Relaxed structures from a DFT study of Ni at the Σ7 (321)[-111] symmetric tilt grain boundary in bcc W

They can include metastable forms and reference structures, such as a clean host or a free molecule. Learned potentials proposed many of the starting structures, and made any amorphous part.

A periodic cell (NiW149), relaxed in r2SCAN with the first 20 atoms held:
150
Lattice="7.3185 6.8458 0 -6.4037 6.8458 0 0 0 25.9923" pbc="T T T"
W 0.449 1.199 0.609
W -3.21 8.045 0.609
W -0.466 8.045 0.609
W 2.279 8.045 0.609
W 5.023 8.045 0.609
W -3.27 3.723 1.105
W -0.526 3.723 1.105
W 2.218 3.723 1.105
W -1.441 10.569 1.105
W 1.303 10.569 1.105
W -4.956 8.118 24.26
W -2.211 8.118 24.26
W 0.534 8.118 24.26
W 3.278 8.118 24.26
W 6.022 8.118 24.26
W -4.142 5.716 25.335
W -1.397 5.716 25.335
W 1.347 5.716 25.335
W 4.092 5.716 25.335
W 0.432 12.562 25.335
W -4.154 6.084 2.156
W -1.41 6.083 2.157
W 1.334 6.084 2.158
W 4.079 6.084 2.156
W 0.42 12.93 2.157
W -1.4 1.728 3.023
W 1.345 1.728 3.023
W -2.314 8.573 3.022
W 0.43 8.573 3.023
W 3.174 8.573 3.023
W -2.327 4.139 3.785
W 0.418 4.139 3.785
W 3.162 4.138 3.784
W -0.497 10.984 3.784
W 2.247 10.985 3.784
W -5.99 6.585 4.68
W -3.245 6.585 4.681
W -0.5 6.584 4.682
W 2.244 6.585 4.682
W 4.988 6.585 4.682
W -0.498 2.193 5.528
W 2.247 2.193 5.527
W -1.412 9.038 5.528
W 1.332 9.037 5.528
W 4.077 9.038 5.528
W -4.157 4.622 6.346
W -1.41 4.622 6.349
W 1.334 4.622 6.35
W 4.078 4.623 6.347
W 0.417 11.468 6.348
W -5.066 7.079 7.208
W -2.32 7.078 7.208
W 0.425 7.078 7.21
W 3.169 7.077 7.212
W 5.912 7.079 7.211
W -2.317 2.672 8.09
W 0.428 2.672 8.088
W -3.23 9.518 8.087
W -0.485 9.517 8.088
W 2.258 9.516 8.089
W -3.239 5.096 8.867
W -0.492 5.096 8.873
W 2.251 5.096 8.875
W 4.989 5.095 8.875
W 1.332 11.942 8.867
W -0.477 0.729 9.749
W -4.133 7.574 9.744
W -1.386 7.571 9.746
W 1.361 7.567 9.752
W 4.099 7.571 9.755
W -1.364 3.124 10.72
W 1.38 3.127 10.715
W -2.278 9.967 10.714
W 0.463 9.97 10.716
W 3.211 9.97 10.722
W 3.138 5.55 11.319
W 5.862 5.545 11.289
W -5.108 5.554 11.275
W -2.361 5.553 11.277
W 0.392 5.552 11.299
W 0.478 1.117 12.337
W -3.178 7.966 12.337
W -0.43 7.96 12.345
W 5.045 7.946 12.361
W 2.314 7.973 12.352
W -4.11 5.668 13.617
W -1.356 5.666 13.621
W 0.464 12.513 13.623
W 1.407 5.657 13.663
W 4.121 5.66 13.675
W -0.382 3.137 14.099
W 2.359 3.142 14.073
W -1.293 9.974 14.093
W 1.452 9.988 14.09
W 4.189 9.994 14.099
W 0.508 0.783 15.149
W -3.155 7.631 15.157
W -0.403 7.618 15.16
W 2.34 7.62 15.153
W 5.07 7.622 15.168
W -2.263 5.13 16.019
W 0.473 5.132 16.031
W -0.445 11.973 16.001
W 2.316 11.974 16.018
Ni 3.093 5.134 16.088
W -2.239 9.59 16.732
W -1.324 2.716 16.772
W 1.443 2.758 16.754
W 0.502 9.562 16.765
W 3.243 9.559 16.775
W -4.068 7.121 17.665
W -1.327 7.117 17.672
W 1.438 7.091 17.656
W 4.167 7.103 17.653
W 6.911 7.119 17.661
W 2.327 4.649 18.525
W -3.16 4.653 18.516
W -0.413 4.659 18.516
W -1.356 11.509 18.471
W 1.41 11.502 18.509
W 0.498 2.222 19.328
W -3.158 9.079 19.321
W -0.411 9.067 19.319
W 2.327 9.068 19.328
W 5.073 9.07 19.332
W -4.996 6.61 20.189
W -2.251 6.613 20.192
W 0.492 6.609 20.194
W 3.24 6.606 20.185
W 5.982 6.605 20.191
W -1.343 4.165 21.072
W 1.401 4.167 21.076
W 4.15 4.164 21.072
W 0.48 11.015 21.058
W 3.231 11.013 21.072
W -0.416 1.74 21.847
W -4.074 8.584 21.846
W -1.331 8.587 21.847
W 1.414 8.586 21.847
W 4.157 8.583 21.845
W -3.184 6.102 22.727
W -0.439 6.105 22.729
W 2.306 6.101 22.728
W 5.05 6.102 22.727
W 1.391 12.947 22.728
W -2.296 3.706 23.704
W 0.448 3.705 23.699
W 3.195 3.704 23.702
W -0.465 10.552 23.704
W 2.278 10.552 23.697

A periodic cell (NiW149), relaxed in r2SCAN with the first 20 atoms held:
150
Lattice="7.3185 6.8458 0 -6.4037 6.8458 0 0 0 25.9923" pbc="T T T"
W 0.449 1.199 0.609
W -3.21 8.045 0.609
W -0.466 8.045 0.609
W 2.279 8.045 0.609
W 5.023 8.045 0.609
W -3.27 3.723 1.105
W -0.526 3.723 1.105
W 2.218 3.723 1.105
W -1.441 10.569 1.105
W 1.303 10.569 1.105
W -4.956 8.118 24.26
W -2.211 8.118 24.26
W 0.534 8.118 24.26
W 3.278 8.118 24.26
W 6.022 8.118 24.26
W -4.142 5.716 25.335
W -1.397 5.716 25.335
W 1.347 5.716 25.335
W 4.092 5.716 25.335
W 0.432 12.562 25.335
W -4.159 6.09 2.154
W -1.414 6.09 2.155
W 1.331 6.09 2.155
W 4.075 6.09 2.155
W 0.415 12.936 2.156
W -1.404 1.738 3.019
W 1.34 1.738 3.019
W -2.32 8.583 3.019
W 0.425 8.583 3.019
W 3.169 8.584 3.019
W -2.334 4.151 3.78
W 0.411 4.151 3.78
W 3.155 4.15 3.78
W -0.504 10.996 3.78
W 2.241 10.996 3.78
W -5.997 6.6 4.675
W -3.253 6.6 4.676
W -0.509 6.6 4.676
W 2.235 6.6 4.675
W 4.98 6.6 4.675
W -0.506 2.211 5.523
W 2.237 2.21 5.522
W -1.421 9.056 5.522
W 1.323 9.057 5.523
W 4.067 9.056 5.522
W -4.165 4.643 6.34
W -1.422 4.643 6.342
W 1.322 4.643 6.339
W 4.068 4.644 6.337
W 0.41 11.489 6.338
W -5.073 7.102 7.204
W -2.332 7.102 7.202
W 0.411 7.103 7.202
W 3.158 7.103 7.201
W 5.903 7.105 7.201
W -2.329 2.698 8.085
W 0.416 2.7 8.086
W -3.243 9.544 8.078
W -0.499 9.544 8.08
W 2.246 9.544 8.083
W 2.232 5.125 8.85
W 4.982 5.124 8.849
W -3.253 5.123 8.862
W -0.51 5.122 8.86
W 1.323 11.967 8.855
W -0.488 0.761 9.737
W -4.143 7.609 9.745
W -1.407 7.608 9.743
W 1.339 7.607 9.737
W 4.084 7.607 9.738
W -1.385 3.154 10.719
W 1.367 3.151 10.71
W -2.293 10.01 10.698
W 0.457 9.99 10.716
W 3.196 9.996 10.723
W -5.123 5.589 11.263
W -2.38 5.599 11.269
W 0.369 5.585 11.272
W 3.114 5.594 11.251
W 5.857 5.584 11.255
W 0.454 1.127 12.34
W -0.466 7.984 12.342
W 2.282 7.953 12.349
W 5.031 7.961 12.344
W -3.219 8.024 12.362
W -1.362 5.638 13.607
W 1.391 5.597 13.604
W 4.121 5.572 13.6
W -4.109 5.653 13.603
W 0.46 12.468 13.596
W -0.412 3.139 14.098
W -1.321 9.934 14.122
W 1.422 9.966 14.108
W 4.19 9.956 14.105
Ni 2.285 3.114 14.375
W 0.532 0.792 15.12
W 2.328 7.577 15.139
W 5.077 7.581 15.134
W -3.15 7.598 15.152
W -0.402 7.588 15.152
W -2.256 5.099 16.011
W 0.497 5.086 16.016
W 3.234 5.101 16.015
W 2.318 11.95 16.005
W -0.419 11.951 16.01
W -1.322 2.688 16.766
W 1.425 2.682 16.813
W -2.242 9.537 16.773
W 0.508 9.533 16.774
W 3.251 9.531 16.768
W -4.063 7.091 17.665
W -1.315 7.083 17.668
W 1.427 7.087 17.668
W 4.172 7.092 17.666
W 6.915 7.088 17.66
W -3.155 4.634 18.512
W -0.411 4.634 18.515
W 2.335 4.635 18.521
W -1.323 11.48 18.514
W 1.422 11.481 18.512
W 0.5 2.203 19.341
W -3.15 9.048 19.339
W -0.412 9.05 19.33
W 2.334 9.051 19.332
W 5.078 9.05 19.33
W -4.989 6.592 20.191
W -2.246 6.591 20.195
W 0.498 6.593 20.197
W 3.245 6.593 20.193
W 5.989 6.593 20.194
W -1.34 4.153 21.078
W 1.407 4.153 21.074
W 4.153 4.153 21.075
W 0.493 11 21.072
W 3.236 10.997 21.072
W -0.412 1.726 21.849
W 1.418 8.573 21.848
W 4.161 8.574 21.849
W -4.072 8.573 21.851
W -1.325 8.575 21.852
W -3.183 6.095 22.731
W -0.436 6.095 22.732
W 2.308 6.095 22.733
W 5.052 6.095 22.731
W 1.393 12.94 22.732
W -2.292 3.701 23.701
W 0.452 3.701 23.708
W 3.195 3.702 23.705
W -0.464 10.547 23.705
W 2.281 10.547 23.704

A slab (NiW149), relaxed in r2SCAN with the first 20 atoms held:
150
Lattice="7.3185 6.8458 0 -6.4037 6.8458 0 0 0 37.47" pbc="T T F"
W -4.955 8.103 17.14
W -2.21 8.103 17.14
W 0.534 8.103 17.14
W 3.279 8.103 17.14
W 6.023 8.103 17.14
W -4.148 5.714 18.23
W -1.404 5.714 18.23
W 1.34 5.714 18.23
W 4.085 5.714 18.23
W 0.426 12.56 18.23
W 0.452 1.221 19.475
W -3.207 8.066 19.475
W -0.463 8.066 19.475
W 2.282 8.066 19.475
W 5.026 8.066 19.475
W -3.259 3.733 19.985
W -0.514 3.733 19.985
W 2.23 3.733 19.985
W -1.43 10.579 19.985
W 1.315 10.579 19.985
W -4.136 5.557 6.502
W -1.395 5.554 6.503
W 1.34 5.572 6.519
W 0.442 12.399 6.517
Ni 4.068 5.555 6.685
W 4.113 10.013 7.248
W -0.456 3.167 7.256
W 2.307 3.199 7.277
W -1.349 10.006 7.259
W 1.363 10.014 7.257
W 5.11 7.592 7.944
W 0.52 0.729 7.965
W -3.138 7.583 7.953
W -0.402 7.583 7.965
W 2.369 7.551 7.986
W -0.426 11.979 8.847
W -2.232 5.126 8.863
W 0.506 5.135 8.859
W 3.23 5.125 8.902
W 2.339 11.972 8.854
W -1.311 2.678 9.687
W 1.432 2.672 9.692
W -2.217 9.534 9.687
W 0.525 9.527 9.692
W 3.267 9.522 9.689
W -4.05 7.084 10.533
W -1.31 7.088 10.533
W 1.43 7.088 10.539
W 4.182 7.078 10.524
W 6.922 7.081 10.53
W -3.163 4.632 11.416
W -0.421 4.63 11.417
W 2.324 4.63 11.415
W -1.328 11.476 11.42
W 1.408 11.479 11.41
W 0.499 2.192 12.235
W -3.159 9.034 12.236
W -0.416 9.035 12.239
W 2.33 9.036 12.236
W 5.073 9.031 12.233
W -4.994 6.587 13.082
W -2.251 6.587 13.084
W 0.493 6.586 13.083
W 3.239 6.587 13.082
W 5.983 6.588 13.085
W -1.336 4.146 13.961
W 1.408 4.144 13.964
W 4.152 4.146 13.96
W 0.496 10.993 13.963
W 3.238 10.992 13.958
W -0.413 1.721 14.734
W -4.072 8.567 14.735
W -1.327 8.569 14.735
W 1.418 8.568 14.735
W 4.161 8.569 14.735
W -3.179 6.085 15.614
W -0.436 6.083 15.613
W 2.31 6.085 15.614
W 5.054 6.085 15.613
W 1.395 12.929 15.614
W -2.297 3.697 16.596
W 0.448 3.696 16.597
W 3.192 3.698 16.598
W -0.468 10.543 16.599
W 2.277 10.543 16.601
W -4.14 6.104 21.024
W -1.396 6.105 21.024
W 1.349 6.104 21.025
W 4.094 6.104 21.024
W 0.434 12.95 21.024
W -1.389 1.751 21.888
W 1.355 1.751 21.888
W -2.304 8.597 21.888
W 0.44 8.597 21.888
W 3.185 8.596 21.888
W -2.314 4.166 22.655
W 0.43 4.166 22.656
W 3.174 4.166 22.656
W -0.485 11.011 22.656
W 2.259 11.011 22.656
W -5.978 6.612 23.548
W -3.234 6.612 23.547
W -0.489 6.612 23.547
W 2.255 6.612 23.547
W 5 6.612 23.547
W -0.49 2.221 24.382
W 2.254 2.221 24.382
W -1.405 9.067 24.382
W 1.34 9.067 24.382
W 4.084 9.067 24.382
W -4.147 4.652 25.21
W -1.402 4.652 25.21
W 1.342 4.652 25.21
W 4.087 4.652 25.21
W 0.427 11.498 25.21
W -5.063 7.102 26.06
W -2.319 7.102 26.06
W 0.426 7.102 26.06
W 3.17 7.102 26.06
W 5.915 7.102 26.06
W -2.295 2.712 26.93
W 0.449 2.712 26.93
W -3.21 9.558 26.93
W -0.465 9.557 26.93
W 2.279 9.557 26.93
W -3.209 5.147 27.772
W -0.464 5.147 27.772
W 2.28 5.147 27.772
W 5.025 5.147 27.772
W 1.365 11.993 27.772
W -0.479 0.753 28.61
W -4.138 7.599 28.61
W -1.394 7.599 28.61
W 1.351 7.599 28.61
W 4.095 7.599 28.61
W -1.376 3.202 29.504
W 1.369 3.202 29.504
W -2.29 10.047 29.504
W 0.454 10.047 29.504
W 3.198 10.047 29.504
W -5.116 5.63 30.211
W -2.372 5.63 30.211
W 0.372 5.63 30.211
W 3.117 5.63 30.211
W 5.861 5.63 30.211
W 0.349 1.182 30.966
W -3.311 8.028 30.966
W -0.566 8.028 30.966
W 2.178 8.028 30.966
W 4.923 8.028 30.966

A slab (NiW150), relaxed in r2SCAN with the first 20 atoms held:
151
Lattice="7.3185 6.8458 0 -6.4037 6.8458 0 0 0 37.47" pbc="T T F"
W -4.955 8.103 17.14
W -2.21 8.103 17.14
W 0.534 8.103 17.14
W 3.279 8.103 17.14
W 6.023 8.103 17.14
W -4.148 5.714 18.23
W -1.404 5.714 18.23
W 1.34 5.714 18.23
W 4.085 5.714 18.23
W 0.426 12.56 18.23
W 0.452 1.221 19.475
W -3.207 8.066 19.475
W -0.463 8.066 19.475
W 2.282 8.066 19.475
W 5.026 8.066 19.475
W -3.259 3.733 19.985
W -0.514 3.733 19.985
W 2.23 3.733 19.985
W -1.43 10.579 19.985
W 1.315 10.579 19.985
W -4.159 5.557 6.5
W -1.415 5.557 6.5
W 1.33 5.557 6.5
W 4.074 5.557 6.5
W 0.415 12.403 6.5
W -0.474 3.159 7.253
W 2.271 3.159 7.253
W -1.388 10.005 7.253
W 1.356 10.005 7.253
W 4.101 10.005 7.253
W 0.518 0.731 7.963
W -3.141 7.577 7.963
W -0.397 7.577 7.963
W 2.348 7.577 7.963
W 5.092 7.577 7.963
W -2.243 5.128 8.858
W 0.502 5.128 8.858
W 3.246 5.128 8.858
W -0.413 11.974 8.858
W 2.331 11.974 8.858
W -1.315 2.678 9.691
W 1.43 2.678 9.691
W -2.23 9.524 9.691
W 0.515 9.524 9.691
W 3.259 9.524 9.691
W -4.059 7.082 10.535
W -1.314 7.082 10.535
W 1.43 7.082 10.535
W 4.175 7.082 10.535
W 6.919 7.082 10.535
W -3.169 4.631 11.416
W -0.424 4.631 11.416
W 2.32 4.631 11.416
W -1.339 11.476 11.416
W 1.405 11.476 11.416
W 0.495 2.189 12.237
W -3.164 9.035 12.237
W -0.42 9.035 12.237
W 2.325 9.035 12.237
W 5.069 9.035 12.237
W -4.998 6.588 13.084
W -2.254 6.588 13.084
W 0.49 6.588 13.084
W 3.235 6.588 13.084
W 5.979 6.588 13.084
W -1.338 4.146 13.96
W 1.406 4.146 13.96
W 4.151 4.146 13.96
W 0.491 10.992 13.96
W 3.236 10.992 13.96
W -0.415 1.723 14.735
W -4.074 8.568 14.735
W -1.33 8.568 14.735
W 1.415 8.568 14.735
W 4.159 8.568 14.735
W -3.181 6.084 15.614
W -0.436 6.084 15.614
W 2.308 6.084 15.614
W 5.053 6.084 15.614
W 1.393 12.93 15.614
W -2.299 3.697 16.599
W 0.445 3.697 16.599
W 3.19 3.697 16.599
W -0.47 10.543 16.599
W 2.275 10.543 16.599
W -4.141 6.104 21.025
W -1.396 6.104 21.025
W 1.348 6.103 21.024
W 4.092 6.103 21.024
W 0.433 12.95 21.024
W -1.391 1.749 21.888
W 1.355 1.749 21.888
W -2.305 8.595 21.888
W 0.439 8.595 21.888
W 3.182 8.594 21.887
W -2.316 4.164 22.654
W 0.429 4.164 22.656
W 3.173 4.164 22.656
W -0.487 11.01 22.656
W 2.258 11.01 22.654
W -5.979 6.61 23.548
W -3.235 6.611 23.548
W -0.49 6.61 23.548
W 2.253 6.609 23.548
W 4.998 6.609 23.547
W -0.49 2.22 24.38
W 2.255 2.219 24.383
W -1.407 9.063 24.384
W 1.336 9.064 24.382
W 4.082 9.065 24.381
W 1.341 4.649 25.215
W 4.084 4.649 25.214
W -4.15 4.653 25.208
W -1.403 4.65 25.208
W 0.425 11.495 25.211
W -5.065 7.103 26.061
W -2.32 7.099 26.064
W 0.423 7.098 26.062
W 3.167 7.095 26.061
W 5.914 7.099 26.061
W -2.31 2.704 26.903
W 0.45 2.708 26.93
W -3.213 9.555 26.936
W -0.473 9.556 26.935
W 2.268 9.554 26.925
W -3.212 5.146 27.765
W -0.464 5.141 27.785
W 2.275 5.141 27.784
W 5.025 5.148 27.774
W 1.362 11.993 27.768
W -0.476 0.756 28.616
W -4.134 7.591 28.617
W -1.391 7.588 28.625
W 1.35 7.603 28.605
W 4.088 7.59 28.605
W -1.433 3.184 29.448
W 1.384 3.194 29.533
W -2.293 10.045 29.509
W 0.441 10.047 29.506
W 3.175 10.051 29.48
W -5.111 5.622 30.213
W -2.358 5.616 30.247
W 3.134 5.644 30.215
W 5.869 5.647 30.217
W 0.396 5.643 30.263
W 0.38 1.184 31.009
W -3.299 8.007 30.979
W -0.55 8.028 30.978
W 2.191 8.038 30.959
W 4.942 8.074 30.974
Ni -0.38 3.581 31.512

A slab (NiW149), relaxed in r2SCAN with the first 20 atoms held:
150
Lattice="7.3185 6.8458 0 -6.4037 6.8458 0 0 0 37.47" pbc="T T F"
W -4.955 8.103 17.14
W -2.21 8.103 17.14
W 0.534 8.103 17.14
W 3.279 8.103 17.14
W 6.023 8.103 17.14
W -4.148 5.714 18.23
W -1.404 5.714 18.23
W 1.34 5.714 18.23
W 4.085 5.714 18.23
W 0.426 12.56 18.23
W 0.452 1.221 19.475
W -3.207 8.066 19.475
W -0.463 8.066 19.475
W 2.282 8.066 19.475
W 5.026 8.066 19.475
W -3.259 3.733 19.985
W -0.514 3.733 19.985
W 2.23 3.733 19.985
W -1.43 10.579 19.985
W 1.315 10.579 19.985
W -4.158 5.557 6.501
W -1.414 5.557 6.501
W 1.331 5.556 6.501
W 4.075 5.557 6.501
W 0.416 12.402 6.501
W -0.473 3.158 7.253
W 2.272 3.158 7.253
W -1.388 10.004 7.253
W 1.357 10.004 7.253
W 4.101 10.004 7.253
W 0.519 0.73 7.963
W -3.141 7.576 7.963
W -0.396 7.576 7.963
W 2.348 7.576 7.963
W 5.093 7.576 7.963
W -2.242 5.127 8.859
W 0.503 5.127 8.859
W 3.247 5.127 8.859
W -0.412 11.973 8.859
W 2.332 11.973 8.859
W -1.314 2.678 9.691
W 1.431 2.678 9.691
W -2.229 9.523 9.691
W 0.516 9.523 9.691
W 3.26 9.523 9.691
W -4.058 7.081 10.535
W -1.313 7.081 10.535
W 1.431 7.082 10.535
W 4.176 7.081 10.535
W 6.92 7.082 10.535
W -3.168 4.63 11.416
W -0.424 4.63 11.416
W 2.321 4.63 11.416
W -1.339 11.476 11.416
W 1.406 11.476 11.416
W 0.496 2.189 12.237
W -3.163 9.034 12.237
W -0.419 9.034 12.237
W 2.325 9.034 12.237
W 5.07 9.034 12.237
W -4.998 6.587 13.084
W -2.253 6.587 13.084
W 0.491 6.587 13.084
W 3.235 6.587 13.084
W 5.98 6.587 13.084
W -1.338 4.146 13.96
W 1.407 4.146 13.96
W 4.151 4.146 13.96
W 0.492 10.992 13.96
W 3.236 10.992 13.96
W -0.414 1.722 14.735
W -4.074 8.568 14.735
W -1.329 8.568 14.735
W 1.415 8.568 14.735
W 4.16 8.568 14.735
W -3.181 6.084 15.613
W -0.436 6.084 15.614
W 2.308 6.084 15.614
W 5.053 6.084 15.614
W 1.394 12.93 15.614
W -2.299 3.697 16.599
W 0.445 3.696 16.6
W 3.19 3.697 16.599
W -0.47 10.543 16.6
W 2.275 10.542 16.599
W -4.141 6.104 21.024
W -1.399 6.104 21.028
W 1.348 6.105 21.022
W 4.093 6.105 21.024
W 0.433 12.95 21.025
W -1.389 1.75 21.89
W 1.355 1.749 21.887
W -2.304 8.596 21.888
W 0.44 8.596 21.889
W 3.185 8.597 21.887
W -2.316 4.164 22.654
W 0.427 4.164 22.654
W 3.173 4.164 22.653
W -0.484 11.011 22.654
W 2.258 11.01 22.659
W -5.977 6.61 23.548
W -3.235 6.609 23.549
W -0.49 6.609 23.547
W 2.255 6.61 23.546
W 4.999 6.612 23.547
W -0.49 2.222 24.381
W 2.256 2.219 24.382
W -1.405 9.067 24.383
W 1.341 9.068 24.382
W 4.082 9.063 24.385
W 1.342 4.649 25.206
W 4.092 4.649 25.204
W -4.145 4.652 25.212
W -1.404 4.652 25.212
W 0.423 11.498 25.219
W -5.063 7.101 26.062
W -2.319 7.103 26.061
W 0.42 7.104 26.055
W 3.167 7.096 26.061
W 5.914 7.1 26.057
W -2.293 2.717 26.93
W 0.445 2.707 26.928
W -3.205 9.561 26.937
W -0.464 9.552 26.937
W 2.28 9.558 26.935
W 2.277 5.133 27.726
W -3.207 5.144 27.775
W -0.458 5.151 27.778
W 5.006 5.156 27.784
W 1.365 11.991 27.776
W -0.472 0.753 28.602
W -4.133 7.599 28.611
W -1.395 7.598 28.61
W 1.37 7.572 28.599
W 4.111 7.61 28.607
W -1.376 3.193 29.517
W 1.381 3.224 29.472
W 0.449 10.03 29.513
W 3.176 10.04 29.525
W -2.287 10.068 29.52
Ni 3.105 5.635 30.015
W -5.122 5.633 30.217
W -2.361 5.626 30.21
W 0.383 5.648 30.205
W 5.868 5.634 30.198
W 0.358 1.19 30.946
W 2.18 7.993 30.928
W 4.932 8 30.949
W -3.291 8.025 30.963
W -0.561 8.034 30.961
